Relaxed structures from a DFT study of Ta on C's site in SiC (P63mc)

They can include metastable forms and reference structures, such as a clean host or a free molecule. Learned potentials proposed many of the starting structures, and made any amorphous part.

A periodic cell (C47Si48Ta, charge +3, net moment 2 μB), relaxed in DD-RSH-CAM:
96
Lattice="0 0 10.0772 9.2335 5.3309 0 0 10.6619 0" pbc="T T T"
Si 1.519 2.7 0.03
Si 3.057 5.34 0.021
Si 1.53 8.004 0.036
Si 4.598 7.993 0.021
Si 3.058 10.646 0.037
Si 6.128 10.654 0.022
Si 9.224 10.675 0.021
Si 4.589 13.309 0.02
Si 7.641 13.308 0.032
Ta 8.572 5.704 1.204
C 1.614 2.736 1.921
C 0.017 5.307 1.903
C 6.25 5.317 1.869
C 3.118 5.359 1.901
C 7.745 7.896 1.872
C 1.506 8.008 1.916
C 4.619 7.981 1.903
C 6.14 10.587 1.901
C 3.046 10.663 1.917
C 7.655 13.205 1.923
C 4.634 13.306 1.904
Si 4.639 4.419 2.52
Si 1.585 4.489 2.544
Si 3.075 7.121 2.539
Si 4.594 9.746 2.538
Si 7.714 9.745 2.522
Si 1.458 9.81 2.548
Si 3.1 12.44 2.547
Si 6.126 12.351 2.545
Si 9.228 12.398 2.546
Si 6.152 7.094 2.555
Si 0.165 1.965 2.745
Si 7.602 14.851 2.739
C 3.069 1.774 4.438
C 4.606 4.433 4.408
C 1.537 4.45 4.431
C 3.068 7.109 4.427
C 6.154 7.094 4.434
C 4.599 9.76 4.426
C 7.685 9.765 4.409
C 6.135 12.414 4.433
C 9.218 12.427 4.438
C 1.512 9.776 4.455
C 0.011 1.804 4.562
C 7.662 15.061 4.56
Si 3.072 5.336 5.048
Si 1.528 7.981 5.04
Si 6.137 10.643 5.048
Si 3.075 10.658 5.04
Si 1.576 2.701 5.091
Si 6.107 5.32 5.06
Si 4.599 7.993 5.052
Si 7.667 8.022 5.06
Si 9.225 10.652 5.052
Si 4.609 13.319 5.052
Si 7.669 13.259 5.09
Si 9.226 15.982 5.067
C 4.601 2.661 6.941
C 3.065 5.331 6.938
C 6.098 5.316 6.928
C 1.538 7.973 6.933
C 4.595 7.996 6.94
C 7.667 8.032 6.928
C 3.088 10.653 6.932
C 6.138 10.652 6.939
C 9.217 10.656 6.941
C 1.55 2.708 6.956
C 7.651 13.277 6.956
C 9.22 5.325 7.063
Si 1.657 0.973 7.514
Si 7.55 6.289 7.469
Si 9.207 14.054 7.515
Si 3.093 3.576 7.594
Si 1.529 6.198 7.578
Si 4.575 6.229 7.572
Si 3.065 8.88 7.581
Si 6.116 8.896 7.573
Si 9.224 8.899 7.57
Si 7.672 11.507 7.594
Si 4.621 11.55 7.578
Si 6.127 14.197 7.57
Si 0.013 10.644 8.99
C 7.616 6.25 9.34
C 1.52 0.914 9.47
C 3.065 3.559 9.483
C 1.521 6.234 9.472
C 4.589 6.224 9.463
C 3.055 8.886 9.475
C 6.128 8.886 9.465
C 9.227 8.901 9.46
C 4.587 11.54 9.473
C 7.673 11.541 9.484
C 6.127 14.195 9.458
C 9.19 14.207 9.473
Si 6.088 5.292 10.03
Si 7.684 8.052 10.03

A periodic cell (C47Si48Ta, charge +1), relaxed in HSE06:
96
Lattice="0 0 10.0772 9.2335 5.3309 0 0 10.6619 0" pbc="T T T"
Si 0.015 5.332 0.004
Si 3.089 5.335 0.004
Si 4.616 7.996 0.006
Si 6.16 10.649 0.005
Si 4.623 13.315 0.004
Ta 8.471 5.779 1.574
C 1.631 2.773 1.877
C 0.008 5.327 1.891
C 6.15 5.324 1.9
C 3.102 5.379 1.884
C 1.51 8.007 1.874
C 4.607 7.998 1.889
C 7.691 8.004 1.897
C 6.127 10.609 1.886
C 3.058 10.679 1.877
C 7.644 13.189 1.877
C 4.622 13.325 1.89
Si 3.086 1.784 2.521
Si 4.606 4.44 2.529
Si 1.584 4.518 2.516
Si 3.061 7.142 2.514
Si 4.58 9.764 2.515
Si 7.689 9.78 2.528
Si 1.402 9.853 2.452
Si 6.11 12.357 2.517
Si 9.23 12.425 2.518
Si 6.123 7.124 2.567
Si 0.141 2.175 2.76
Si 7.425 14.782 2.753
C 3.069 1.785 4.415
C 4.604 4.447 4.421
C 1.542 4.463 4.41
C 3.075 7.118 4.403
C 6.158 7.105 4.446
C 1.516 9.787 4.39
C 4.605 9.768 4.404
C 7.684 9.78 4.421
C 6.138 12.423 4.411
C 9.222 12.441 4.413
C 7.642 15.065 4.548
C 0.007 1.84 4.553
Si 0 -0.001 5.029
Si 4.611 2.664 5.041
Si 3.076 5.35 5.042
Si 1.537 8.01 5.007
Si 4.604 8.002 5.045
Si 3.066 10.656 5.008
Si 6.138 10.652 5.042
Si 9.231 10.667 5.04
Si 1.577 2.711 5.088
Si 6.121 5.331 5.092
Si 7.676 8.026 5.092
Si 7.673 13.271 5.086
C 1.566 2.697 6.941
C 0.005 5.326 6.927
C 3.09 5.335 6.929
C 1.557 7.983 6.891
C 4.618 7.995 6.931
C 6.158 10.649 6.929
C 0.014 10.653 6.932
C 3.099 10.653 6.892
C 4.623 13.325 6.928
C 7.681 13.287 6.939
C 6.152 5.331 6.963
C 7.693 8 6.964
Si 7.698 6.218 7.549
Si 0.008 8.823 7.482
Si 3.079 8.885 7.546
Si 1.597 11.575 7.483
Si 0.013 3.559 7.563
Si 3.104 3.568 7.572
Si 1.549 6.215 7.55
Si 4.616 6.228 7.57
Si 6.148 8.882 7.57
Si 4.627 11.545 7.551
Si 7.696 11.521 7.571
Si 6.159 14.203 7.562
C 1.556 6.205 9.445
C 7.707 6.214 9.444
C 0.013 8.773 9.353
C 3.081 8.884 9.447
C 4.64 11.545 9.447
C 1.646 11.596 9.353
C 0.018 3.555 9.455
C 3.102 3.562 9.46
C 4.624 6.225 9.461
C 6.153 8.877 9.46
C 7.701 11.525 9.46
C 6.165 14.201 9.454
Si 0.161 10.569 9.617
Si 1.559 2.68 10.066
Si 6.136 5.304 10.052
Si 1.553 7.972 10.072
Si 7.705 8.028 10.051
Si 3.108 10.662 10.073
Si 7.691 13.301 10.066

A periodic cell (C47Si48Ta, charge +1), relaxed in DD-RSH-CAM:
96
Lattice="0 0 10.0772 9.2335 5.3309 0 0 10.6619 0" pbc="T T T"
Si 0.014 5.332 0.004
Si 3.089 5.335 0.004
Si 4.616 7.996 0.006
Si 6.159 10.649 0.005
Si 4.622 13.315 0.004
Ta 8.471 5.779 1.573
C 1.631 2.772 1.877
C 0.008 5.327 1.891
C 6.149 5.324 1.9
C 3.102 5.379 1.885
C 1.51 8.005 1.874
C 4.607 7.998 1.889
C 7.69 8.005 1.896
C 6.126 10.609 1.886
C 3.06 10.679 1.877
C 7.644 13.189 1.877
C 4.622 13.326 1.891
Si 3.086 1.783 2.521
Si 4.606 4.44 2.528
Si 1.584 4.518 2.516
Si 3.061 7.141 2.514
Si 1.407 9.85 2.455
Si 4.581 9.764 2.515
Si 7.689 9.78 2.528
Si 6.11 12.357 2.517
Si 9.23 12.424 2.518
Si 6.123 7.123 2.567
Si 0.139 2.178 2.759
Si 7.423 14.783 2.752
C 3.069 1.784 4.416
C 4.605 4.446 4.421
C 1.542 4.462 4.41
C 3.076 7.118 4.403
C 6.158 7.105 4.446
C 1.517 9.786 4.392
C 4.606 9.768 4.404
C 7.684 9.779 4.421
C 6.138 12.423 4.411
C 9.222 12.441 4.413
C 7.643 15.065 4.548
C 0.007 1.839 4.553
Si 4.611 2.664 5.041
Si 3.076 5.35 5.042
Si 1.538 8.009 5.008
Si 4.605 8.002 5.044
Si 0.001 10.661 5.028
Si 3.067 10.656 5.008
Si 6.138 10.652 5.042
Si 9.232 10.667 5.04
Si 1.577 2.711 5.088
Si 6.121 5.331 5.091
Si 7.676 8.026 5.092
Si 7.674 13.271 5.086
C 1.565 2.697 6.941
C 0.005 5.326 6.927
C 3.089 5.335 6.929
C 1.557 7.983 6.892
C 4.618 7.995 6.931
C 6.158 10.649 6.929
C 0.014 10.653 6.933
C 3.099 10.653 6.892
C 4.623 13.325 6.928
C 7.68 13.287 6.939
C 6.151 5.331 6.963
C 7.692 8.001 6.964
Si 7.697 6.219 7.548
Si 0.008 8.822 7.482
Si 3.079 8.885 7.546
Si 1.598 11.576 7.483
Si 0.013 3.559 7.563
Si 3.104 3.567 7.572
Si 1.549 6.215 7.551
Si 4.616 6.228 7.571
Si 6.148 8.882 7.571
Si 4.627 11.545 7.552
Si 7.697 11.521 7.572
Si 6.159 14.203 7.562
C 1.556 6.205 9.446
C 7.705 6.215 9.442
C 0.013 8.772 9.354
C 3.081 8.884 9.448
C 4.64 11.545 9.447
C 1.646 11.597 9.354
C 0.018 3.556 9.455
C 3.102 3.562 9.46
C 4.624 6.225 9.461
C 6.153 8.878 9.46
C 7.7 11.526 9.46
C 6.164 14.201 9.454
Si 0.158 10.571 9.611
Si 1.559 2.681 10.066
Si 6.136 5.304 10.052
Si 1.553 7.972 10.072
Si 7.705 8.028 10.051
Si 3.108 10.662 10.074
Si 7.691 13.301 10.067

A periodic cell (C47Si48Ta, charge +2, atomic moments summing to 0.6 μB), relaxed in r2SCAN:
96
Lattice="0 0 10.0772 9.2335 5.3309 0 0 10.6619 0" pbc="T T T"
Si 0.016 5.344 0.026
Si 3.109 5.329 0.028
Si 6.177 5.319 0.039
Si 1.591 7.986 0.039
Si 4.647 7.984 0.026
Si 7.723 8.027 0.038
Si 6.181 10.67 0.028
Si 4.642 13.329 0.026
Si 7.706 13.331 0.04
Ta 0.587 10.984 1.222
C 1.513 2.596 1.881
C 3.09 5.278 1.906
C 6.171 5.331 1.913
C 1.581 7.891 1.926
C 4.607 7.98 1.908
C 7.635 8.066 1.925
C 9.227 10.641 1.908
C 3.017 10.653 1.881
C 6.127 10.678 1.906
C 4.619 13.315 1.905
C 7.714 13.318 1.913
Si 1.531 4.418 2.522
Si 4.64 4.422 2.535
Si 3.109 7.035 2.545
Si 0.002 7.075 2.543
Si 6.141 7.105 2.542
Si 4.604 9.757 2.522
Si 7.659 9.816 2.545
Si 3.085 12.429 2.55
Si 6.161 12.448 2.536
Si 7.806 15.153 2.479
Si 9.109 7.284 2.741
Si 1.639 9.559 2.742
C 1.557 4.442 4.413
C 4.639 4.433 4.427
C 0.021 7.102 4.437
C 3.105 7.088 4.436
C 6.172 7.109 4.437
C 4.637 9.769 4.413
C 7.703 9.787 4.436
C 3.086 12.43 4.436
C 6.17 12.442 4.427
C 7.733 15.113 4.43
C 0.003 1.815 4.57
C 1.585 9.736 4.57
Si 6.175 5.326 5.028
Si 7.712 13.326 5.028
Si 1.575 2.697 5.066
Si 0.018 5.327 5.054
Si 3.105 5.317 5.051
Si 1.573 7.938 5.09
Si 4.634 7.993 5.054
Si 7.673 8.034 5.089
Si 0.015 10.657 5.055
Si 3.135 10.657 5.067
Si 6.17 10.671 5.051
Si 4.641 13.327 5.052
C 1.577 2.705 6.935
C 0.024 5.328 6.944
C 3.101 5.325 6.941
C 6.154 5.324 6.925
C 4.638 7.997 6.944
C 3.143 10.654 6.935
C 6.174 10.665 6.941
C 4.644 13.329 6.942
C 7.7 13.308 6.926
C 1.585 7.953 6.958
C 7.692 8.037 6.957
C 0.018 10.658 7.064
Si 7.588 6.299 7.519
Si 0.028 8.731 7.52
Si 1.69 11.623 7.484
Si 0.019 3.569 7.578
Si 3.126 3.569 7.58
Si 1.57 6.184 7.596
Si 4.622 6.222 7.577
Si 3.112 8.873 7.578
Si 6.152 8.908 7.596
Si 7.712 11.532 7.577
Si 4.666 11.563 7.58
Si 6.176 14.213 7.579
Si 0.01 10.654 9.007
C 1.632 11.59 9.349
C 0.019 3.568 9.466
C 3.114 3.561 9.47
C 1.567 6.215 9.485
C 4.649 6.215 9.47
C 7.711 6.245 9.461
C 0.041 8.866 9.462
C 3.111 8.873 9.466
C 6.178 8.892 9.485
C 4.652 11.558 9.469
C 7.719 11.56 9.47
C 6.186 14.22 9.472
Si 1.562 2.711 10.051
Si 3.141 10.638 10.052
